Relaxed structures from a DFT study of SiF3N(CH3)2 adsorbed on Si-terminated IrSi(011) (axes b < a < c)

They can include metastable forms and reference structures, such as a clean host or a free molecule. Learned potentials proposed many of the starting structures, and made any amorphous part.

A slab (C2F3H6Ir48NSi49), relaxed in rev-vdW-DF2 with the first 48 atoms held:
109
Lattice="13.176 0 0 -5.5698 11.9409 0 0 0 25" pbc="T T F"
Si 6.923 2.416 6
Si -0.296 2.818 6
Si 2.237 5.401 6
Si 8.194 5.803 6
Si -2.449 8.386 6
Si 3.507 8.788 6
Si 6.04 11.371 6
Si -1.179 11.774 6
Ir 0.398 0.6 6.788
Ir 4.62 2.107 6.788
Ir 8.888 3.585 6.788
Ir -0.066 5.092 6.788
Ir 4.201 6.571 6.788
Ir 8.423 8.078 6.788
Ir -0.485 9.556 6.788
Ir 3.737 11.063 6.788
Ir 6.696 0.194 7.05
Ir 10.963 1.672 7.05
Ir 2.009 3.179 7.05
Ir 6.277 4.657 7.05
Ir -2.677 6.164 7.05
Ir 1.59 7.643 7.05
Ir 5.812 9.15 7.05
Ir -3.096 10.628 7.05
Si 2.703 0.961 7.837
Si 8.66 1.364 7.837
Si 11.193 3.947 7.837
Si 3.973 4.349 7.837
Si 6.506 6.932 7.837
Si -0.713 7.334 7.837
Si 1.82 9.917 7.837
Si 7.777 10.319 7.837
Si 12.434 0.724 8.916
Si 5.215 1.126 8.916
Si 7.747 3.709 8.916
Si 0.528 4.111 8.916
Si 3.061 6.694 8.916
Si 9.018 7.096 8.916
Si -1.625 9.68 8.916
Si 4.331 10.082 8.916
Ir 10.131 0.415 9.704
Ir 1.222 1.894 9.704
Ir 5.444 3.401 9.704
Ir 9.712 4.879 9.704
Ir 0.758 6.386 9.704
Ir 5.025 7.864 9.704
Ir -3.929 9.371 9.704
Ir 0.339 10.849 9.704
Ir 7.524 1.504 9.913
Ir -1.376 2.977 9.911
Ir 2.838 4.49 9.912
Ir 7.114 5.962 9.912
Ir -1.847 7.477 9.914
Ir 2.427 8.949 9.912
Ir 6.639 10.461 9.909
Ir -2.257 11.935 9.904
Si 3.514 2.274 10.742
Si 9.506 2.652 10.743
Si -1.173 5.259 10.743
Si 4.819 5.637 10.744
Si 7.311 8.251 10.735
Si 0.133 8.623 10.744
Si 2.627 11.229 10.748
Si -4.549 11.602 10.733
Si 0.114 2.153 11.882
Si 6.145 2.505 11.883
Si 8.605 5.127 11.88
Si 1.458 5.493 11.882
Si 3.917 8.128 11.885
Si -3.247 8.481 11.899
Si -0.769 11.104 11.88
Si 5.254 11.453 11.882
Ir 6.851 0.293 12.602
Ir 10.988 1.853 12.585
Ir 2.165 3.28 12.592
Ir 6.299 4.84 12.595
Ir -2.522 6.263 12.591
Ir 1.611 7.832 12.591
Ir 5.98 9.248 12.6
Ir -3.076 10.808 12.567
Ir 4.203 1.353 12.803
Ir 8.383 2.888 12.809
Ir -0.482 4.341 12.807
Ir 3.692 5.878 12.805
Ir 8.006 7.321 12.774
Ir -1.001 8.858 12.81
Ir 3.317 10.31 12.814
Ir 7.486 11.826 12.785
Si 9.107 0.652 13.417
Si 1.861 1.055 13.381
Si 4.418 3.634 13.409
Si 10.361 4.048 13.414
Si -0.268 6.625 13.412
Si 5.674 7.035 13.391
Si 0.978 10.02 13.419
Si 8.215 9.611 13.526
H -3.077 8.229 15.414
H -3.004 10.677 15.527
H 8.548 7.363 15.55
N 8.409 9.502 15.596
C 9.126 8.219 15.926
H -4.477 11.596 15.935
F 6.015 10.839 15.975
C -3.94 10.652 16.104
F 6.02 8.218 16.199
Si 6.822 9.56 16.4
H 9.273 8.141 17.014
H -3.733 10.518 17.175
F 7.109 9.676 17.957

A slab (C2F3H6Ir48NSi49), relaxed in rev-vdW-DF2 with the first 48 atoms held:
109
Lattice="13.176 0 0 -5.5698 11.9409 0 0 0 25" pbc="T T F"
Si 6.923 2.416 6
Si -0.296 2.818 6
Si 2.237 5.401 6
Si 8.194 5.803 6
Si -2.449 8.386 6
Si 3.507 8.788 6
Si 6.04 11.371 6
Si -1.179 11.774 6
Ir 0.398 0.6 6.788
Ir 4.62 2.107 6.788
Ir 8.888 3.585 6.788
Ir -0.066 5.092 6.788
Ir 4.201 6.571 6.788
Ir 8.423 8.078 6.788
Ir -0.485 9.556 6.788
Ir 3.737 11.063 6.788
Ir 6.696 0.194 7.05
Ir 10.963 1.672 7.05
Ir 2.009 3.179 7.05
Ir 6.277 4.657 7.05
Ir -2.677 6.164 7.05
Ir 1.59 7.643 7.05
Ir 5.812 9.15 7.05
Ir -3.096 10.628 7.05
Si 2.703 0.961 7.837
Si 8.66 1.364 7.837
Si 11.193 3.947 7.837
Si 3.973 4.349 7.837
Si 6.506 6.932 7.837
Si -0.713 7.334 7.837
Si 1.82 9.917 7.837
Si 7.777 10.319 7.837
Si 12.434 0.724 8.916
Si 5.215 1.126 8.916
Si 7.747 3.709 8.916
Si 0.528 4.111 8.916
Si 3.061 6.694 8.916
Si 9.018 7.096 8.916
Si -1.625 9.68 8.916
Si 4.331 10.082 8.916
Ir 10.131 0.415 9.704
Ir 1.222 1.894 9.704
Ir 5.444 3.401 9.704
Ir 9.712 4.879 9.704
Ir 0.758 6.386 9.704
Ir 5.025 7.864 9.704
Ir -3.929 9.371 9.704
Ir 0.339 10.849 9.704
Ir 7.524 1.504 9.913
Ir -1.376 2.977 9.911
Ir 2.839 4.489 9.912
Ir 7.116 5.965 9.915
Ir -1.848 7.475 9.916
Ir 2.428 8.949 9.912
Ir 6.639 10.461 9.911
Ir -2.257 11.934 9.901
Si 3.514 2.272 10.742
Si 9.505 2.652 10.742
Si -1.176 5.259 10.747
Si 4.82 5.637 10.742
Si 7.313 8.252 10.738
Si 0.136 8.623 10.737
Si 2.627 11.229 10.747
Si -4.548 11.601 10.731
Si 0.111 2.15 11.883
Si 6.145 2.503 11.883
Si 8.608 5.126 11.881
Si 1.455 5.487 11.881
Si 3.915 8.123 11.883
Si -3.248 8.478 11.899
Si -0.77 11.103 11.879
Si 5.252 11.449 11.882
Ir 6.851 0.291 12.601
Ir 10.986 1.85 12.584
Ir 2.163 3.273 12.592
Ir 6.299 4.84 12.592
Ir -2.524 6.263 12.608
Ir 1.61 7.827 12.587
Ir 5.977 9.241 12.595
Ir -3.08 10.81 12.562
Ir 4.204 1.35 12.804
Ir 8.382 2.886 12.807
Ir -0.483 4.337 12.809
Ir 3.687 5.872 12.799
Ir 8.01 7.318 12.78
Ir -0.999 8.855 12.796
Ir 3.317 10.307 12.811
Ir 7.484 11.821 12.787
Si 9.106 0.649 13.417
Si 1.864 1.047 13.376
Si 4.417 3.632 13.408
Si 10.36 4.044 13.417
Si -0.267 6.622 13.413
Si 5.665 7.033 13.393
Si 0.978 10.016 13.414
Si 8.21 9.607 13.527
H -3.064 8.228 15.367
H -2.666 9.964 15.466
H 7.845 7.456 15.59
N 8.425 9.492 15.597
H 6.514 8.593 15.937
C -3.305 9.172 15.879
F 6.485 11.419 16.011
C 7.573 8.374 16.131
F 1.397 0.199 16.205
Si 7.942 10.992 16.419
H -3.148 9.062 16.963
H 7.751 8.246 17.209
F 7.931 10.684 17.975

A slab (C2F3H6Ir48NSi49), relaxed in rev-vdW-DF2 with the first 48 atoms held:
109
Lattice="13.176 0 0 -5.5698 11.9409 0 0 0 25" pbc="T T F"
Si 6.923 2.416 6
Si -0.296 2.818 6
Si 2.237 5.401 6
Si 8.194 5.803 6
Si -2.449 8.386 6
Si 3.507 8.788 6
Si 6.04 11.371 6
Si -1.179 11.774 6
Ir 0.398 0.6 6.788
Ir 4.62 2.107 6.788
Ir 8.888 3.585 6.788
Ir -0.066 5.092 6.788
Ir 4.201 6.571 6.788
Ir 8.423 8.078 6.788
Ir -0.485 9.556 6.788
Ir 3.737 11.063 6.788
Ir 6.696 0.194 7.05
Ir 10.963 1.672 7.05
Ir 2.009 3.179 7.05
Ir 6.277 4.657 7.05
Ir -2.677 6.164 7.05
Ir 1.59 7.643 7.05
Ir 5.812 9.15 7.05
Ir -3.096 10.628 7.05
Si 2.703 0.961 7.837
Si 8.66 1.364 7.837
Si 11.193 3.947 7.837
Si 3.973 4.349 7.837
Si 6.506 6.932 7.837
Si -0.713 7.334 7.837
Si 1.82 9.917 7.837
Si 7.777 10.319 7.837
Si 12.434 0.724 8.916
Si 5.215 1.126 8.916
Si 7.747 3.709 8.916
Si 0.528 4.111 8.916
Si 3.061 6.694 8.916
Si 9.018 7.096 8.916
Si -1.625 9.68 8.916
Si 4.331 10.082 8.916
Ir 10.131 0.415 9.704
Ir 1.222 1.894 9.704
Ir 5.444 3.401 9.704
Ir 9.712 4.879 9.704
Ir 0.758 6.386 9.704
Ir 5.025 7.864 9.704
Ir -3.929 9.371 9.704
Ir 0.339 10.849 9.704
Ir 7.524 1.504 9.912
Ir -1.374 2.98 9.916
Ir 2.839 4.491 9.912
Ir 7.113 5.964 9.913
Ir -1.85 7.477 9.909
Ir 2.43 8.95 9.904
Ir 6.641 10.46 9.913
Ir -2.259 11.932 9.912
Si 3.514 2.273 10.742
Si 9.505 2.652 10.742
Si -1.178 5.267 10.738
Si 4.819 5.638 10.743
Si 7.314 8.245 10.747
Si 0.137 8.619 10.73
Si 2.63 11.23 10.743
Si -4.553 11.606 10.745
Si 0.115 2.138 11.88
Si 6.143 2.506 11.882
Si 8.6 5.141 11.882
Si 1.442 5.496 11.899
Si 3.916 8.118 11.88
Si -3.236 8.47 11.882
Si -0.77 11.105 11.884
Si 5.262 11.459 11.883
Ir 6.85 0.292 12.593
Ir 10.984 1.855 12.592
Ir 2.166 3.278 12.585
Ir 6.296 4.845 12.591
Ir -2.512 6.261 12.591
Ir 1.606 7.826 12.563
Ir 5.967 9.247 12.6
Ir -3.072 10.807 12.593
Ir 4.204 1.354 12.807
Ir 8.376 2.891 12.803
Ir -0.482 4.33 12.783
Ir 3.685 5.872 12.807
Ir 8.004 7.323 12.812
Ir -1.002 8.838 12.784
Ir 3.32 10.308 12.803
Ir 7.499 11.843 12.81
Si 9.104 0.649 13.409
Si 1.872 1.062 13.413
Si 4.417 3.638 13.414
Si 10.356 4.051 13.384
Si 5.665 7.034 13.418
Si 8.222 9.606 13.419
Si 0.978 10.01 13.39
Si -0.276 6.61 13.523
H 1.532 7.932 15.514
H 1.986 6.22 15.631
N -0.121 6.597 15.599
H -0.849 8.592 15.645
H -2.114 7.346 15.807
F 0.508 3.895 15.894
C 1.28 6.979 15.998
C -1.096 7.626 16.11
F -2 4.632 16.176
Si -0.482 5.027 16.353
H 1.346 7.075 17.092
H -1.022 7.706 17.206
F -0.262 5.227 17.913

A slab (C2F3H6Ir48NSi49), relaxed in rev-vdW-DF2 with the first 48 atoms held:
109
Lattice="13.176 0 0 -5.5698 11.9409 0 0 0 25" pbc="T T F"
Si 6.923 2.416 6
Si -0.296 2.818 6
Si 2.237 5.401 6
Si 8.194 5.803 6
Si -2.449 8.386 6
Si 3.507 8.788 6
Si 6.04 11.371 6
Si -1.179 11.774 6
Ir 0.398 0.6 6.788
Ir 4.62 2.107 6.788
Ir 8.888 3.585 6.788
Ir -0.066 5.092 6.788
Ir 4.201 6.571 6.788
Ir 8.423 8.078 6.788
Ir -0.485 9.556 6.788
Ir 3.737 11.063 6.788
Ir 6.696 0.194 7.05
Ir 10.963 1.672 7.05
Ir 2.009 3.179 7.05
Ir 6.277 4.657 7.05
Ir -2.677 6.164 7.05
Ir 1.59 7.643 7.05
Ir 5.812 9.15 7.05
Ir -3.096 10.628 7.05
Si 2.703 0.961 7.837
Si 8.66 1.364 7.837
Si 11.193 3.947 7.837
Si 3.973 4.349 7.837
Si 6.506 6.932 7.837
Si -0.713 7.334 7.837
Si 1.82 9.917 7.837
Si 7.777 10.319 7.837
Si 12.434 0.724 8.916
Si 5.215 1.126 8.916
Si 7.747 3.709 8.916
Si 0.528 4.111 8.916
Si 3.061 6.694 8.916
Si 9.018 7.096 8.916
Si -1.625 9.68 8.916
Si 4.331 10.082 8.916
Ir 10.131 0.415 9.704
Ir 1.222 1.894 9.704
Ir 5.444 3.401 9.704
Ir 9.712 4.879 9.704
Ir 0.758 6.386 9.704
Ir 5.025 7.864 9.704
Ir -3.929 9.371 9.704
Ir 0.339 10.849 9.704
Ir 7.522 1.505 9.913
Ir -1.374 2.978 9.906
Ir 2.838 4.49 9.912
Ir 7.113 5.962 9.911
Ir -1.848 7.476 9.912
Ir 2.427 8.948 9.913
Ir 6.64 10.459 9.911
Ir -2.26 11.934 9.914
Si 3.511 2.274 10.746
Si 9.515 2.644 10.73
Si -1.173 5.26 10.74
Si 4.819 5.637 10.744
Si 7.316 8.244 10.745
Si 0.134 8.623 10.744
Si 2.629 11.235 10.736
Si -4.556 11.609 10.743
Si 0.11 2.148 11.88
Si 6.135 2.496 11.88
Si 8.599 5.139 11.88
Si 1.459 5.492 11.883
Si 3.919 8.115 11.88
Si -3.231 8.475 11.882
Si -0.771 11.108 11.882
Si 5.244 11.467 11.897
Ir 6.859 0.286 12.594
Ir 10.978 1.85 12.582
Ir 2.164 3.278 12.595
Ir 6.299 4.837 12.59
Ir -2.524 6.261 12.591
Ir 1.612 7.83 12.597
Ir 5.969 9.251 12.595
Ir -3.077 10.814 12.593
Ir 4.202 1.353 12.812
Ir 8.368 2.87 12.774
Ir -0.484 4.338 12.798
Ir 3.695 5.875 12.809
Ir 8.006 7.325 12.809
Ir -0.999 8.859 12.801
Ir 3.324 10.31 12.777
Ir 7.492 11.845 12.802
Si 1.864 1.064 13.414
Si 4.417 3.637 13.416
Si 10.348 4.038 13.379
Si -0.27 6.619 13.408
Si 5.674 7.034 13.415
Si 8.222 9.608 13.413
Si 0.978 10.023 13.4
Si 9.099 0.652 13.529
N 9.12 0.638 15.613
H 7.077 1.206 15.636
H 8.214 2.578 15.677
H 4.021 10.493 15.748
F 11.845 0.212 15.823
H 2.281 10.888 15.752
C 8.023 1.567 16.064
F 10.96 2.693 16.066
C 3.265 11.194 16.129
Si 10.681 1.16 16.292
H 7.967 1.578 17.163
H 3.255 11.196 17.229
F 10.555 0.98 17.866
